Relaxed structures from a DFT study of the reaction SnCl4(g) → SnCl3* + Cl* (dissociative adsorption) at the two atoms of one dimer (bare Ge and bare Ge) on otherwise H-covered Si(001)-2×1

They can include metastable forms and reference structures, such as a clean host or a free molecule. Learned potentials proposed many of the starting structures, and made any amorphous part.

A slab (Cl4Ge2H46Si110Sn), relaxed in r2SCAN+rVV10 with the first 64 atoms held:
163
Lattice="15.3748 0 0 0 15.3748 0 0 0 27.5" pbc="T T F"
H 1.922 0.789 6
H 5.766 0.789 6
H 9.609 0.789 6
H 13.453 0.789 6
H 1.922 3.055 6
H 5.766 3.055 6
H 9.609 3.055 6
H 13.453 3.055 6
H 1.922 4.633 6
H 5.766 4.633 6
H 9.609 4.633 6
H 13.453 4.633 6
H 1.922 6.899 6
H 5.766 6.899 6
H 9.609 6.899 6
H 13.453 6.899 6
H 1.922 8.476 6
H 5.766 8.476 6
H 9.609 8.476 6
H 13.453 8.476 6
H 1.922 10.742 6
H 5.766 10.742 6
H 9.609 10.742 6
H 13.453 10.742 6
H 1.922 12.32 6
H 5.766 12.32 6
H 9.609 12.32 6
H 13.453 12.32 6
H 1.922 14.586 6
H 5.766 14.586 6
H 9.609 14.586 6
H 13.453 14.586 6
Si 1.922 1.922 6.968
Si 5.766 1.922 6.968
Si 9.609 1.922 6.968
Si 13.453 1.922 6.968
Si 1.922 5.766 6.968
Si 5.766 5.766 6.968
Si 9.609 5.766 6.968
Si 13.453 5.766 6.968
Si 1.922 9.609 6.968
Si 5.766 9.609 6.968
Si 9.609 9.609 6.968
Si 13.453 9.609 6.968
Si 1.922 13.453 6.968
Si 5.766 13.453 6.968
Si 9.609 13.453 6.968
Si 13.453 13.453 6.968
Si 0 1.922 8.327
Si 3.844 1.922 8.327
Si 7.687 1.922 8.327
Si 11.531 1.922 8.327
Si 0 5.766 8.327
Si 3.844 5.766 8.327
Si 7.687 5.766 8.327
Si 11.531 5.766 8.327
Si 0 9.609 8.327
Si 3.844 9.609 8.327
Si 7.687 9.609 8.327
Si 11.531 9.609 8.327
Si 0 13.453 8.327
Si 3.844 13.453 8.327
Si 7.687 13.453 8.327
Si 11.531 13.453 8.327
Si 3.877 0 9.684
Si 7.652 0 9.685
Si 11.565 0 9.683
Si 15.344 0 9.683
Si 3.873 3.843 9.683
Si 7.651 3.844 9.685
Si 11.564 3.843 9.682
Si 15.348 3.842 9.681
Si 3.876 7.687 9.687
Si 7.652 7.687 9.689
Si 11.563 7.687 9.686
Si 15.346 7.687 9.686
Si 3.874 11.532 9.683
Si 7.651 11.53 9.685
Si 11.565 11.531 9.682
Si 15.348 11.533 9.681
Si 1.923 0 10.959
Si 9.61 0 10.954
Si 1.923 3.845 10.962
Si 9.608 3.839 10.955
Si 1.924 7.687 10.967
Si 9.608 7.687 10.964
Si 1.923 11.53 10.961
Si 9.609 11.537 10.956
Si 5.764 0 11.128
Si 13.455 0 11.122
Si 5.759 3.84 11.126
Si 13.458 3.835 11.115
Si 5.764 7.687 11.135
Si 13.453 7.688 11.123
Si 5.76 11.535 11.126
Si 13.458 11.54 11.115
Si 1.922 1.921 12.274
Si 9.61 1.919 12.273
Si 1.927 5.764 12.283
Si 9.609 5.76 12.276
Si 1.926 9.611 12.281
Si 9.607 9.614 12.276
Si 1.923 13.454 12.275
Si 9.61 13.456 12.273
Si 5.761 1.921 12.532
Si 13.458 1.918 12.524
Si 5.741 5.758 12.533
Si 13.472 5.754 12.51
Si 5.741 9.616 12.532
Si 13.471 9.621 12.51
Si 5.761 13.454 12.532
Si 13.458 13.456 12.525
Si 11.447 5.697 13.742
Si 11.445 9.676 13.742
Si 0.11 1.921 13.767
Si 3.729 1.924 13.773
Si 7.798 1.913 13.765
Si 11.427 1.911 13.761
Si 7.778 5.703 13.753
Si 0.109 5.762 13.769
Si 3.724 5.766 13.798
Si 0.109 9.614 13.769
Si 3.724 9.609 13.795
Si 7.777 9.671 13.754
Si 0.111 13.454 13.768
Si 3.73 13.452 13.774
Si 7.798 13.461 13.765
Si 11.426 13.463 13.761
Ge 8.394 7.687 14.936
Ge 10.895 7.687 14.949
Si 0.716 0.001 14.989
Si 3.124 0 14.991
Si 8.408 0 14.99
Si 10.816 0 14.988
Si 0.709 3.84 14.992
Si 3.117 3.837 15.005
Si 8.417 3.815 15.004
Si 10.822 3.816 14.999
Si 0.693 7.688 14.987
Si 3.097 7.689 15.009
Si 0.712 11.535 14.992
Si 3.12 11.537 15.004
Si 8.415 11.559 15.005
Si 10.821 11.558 14.999
H 0.176 0.001 16.38
H 3.659 0.001 16.384
H 7.87 0 16.382
H 11.357 0 16.379
H 0.161 3.84 16.379
H 3.637 3.814 16.401
H 7.891 3.817 16.396
H 11.373 3.831 16.384
H 0.148 7.688 16.375
H 3.587 7.696 16.411
H 0.166 11.537 16.381
H 11.373 11.541 16.384
H 3.643 11.555 16.4
H 7.886 11.555 16.397
Cl 11.67 7.686 16.987
Sn 7.228 7.668 17.273
Cl 5.765 5.828 17.385
Cl 5.797 9.524 17.467
Cl 8.404 7.604 19.275
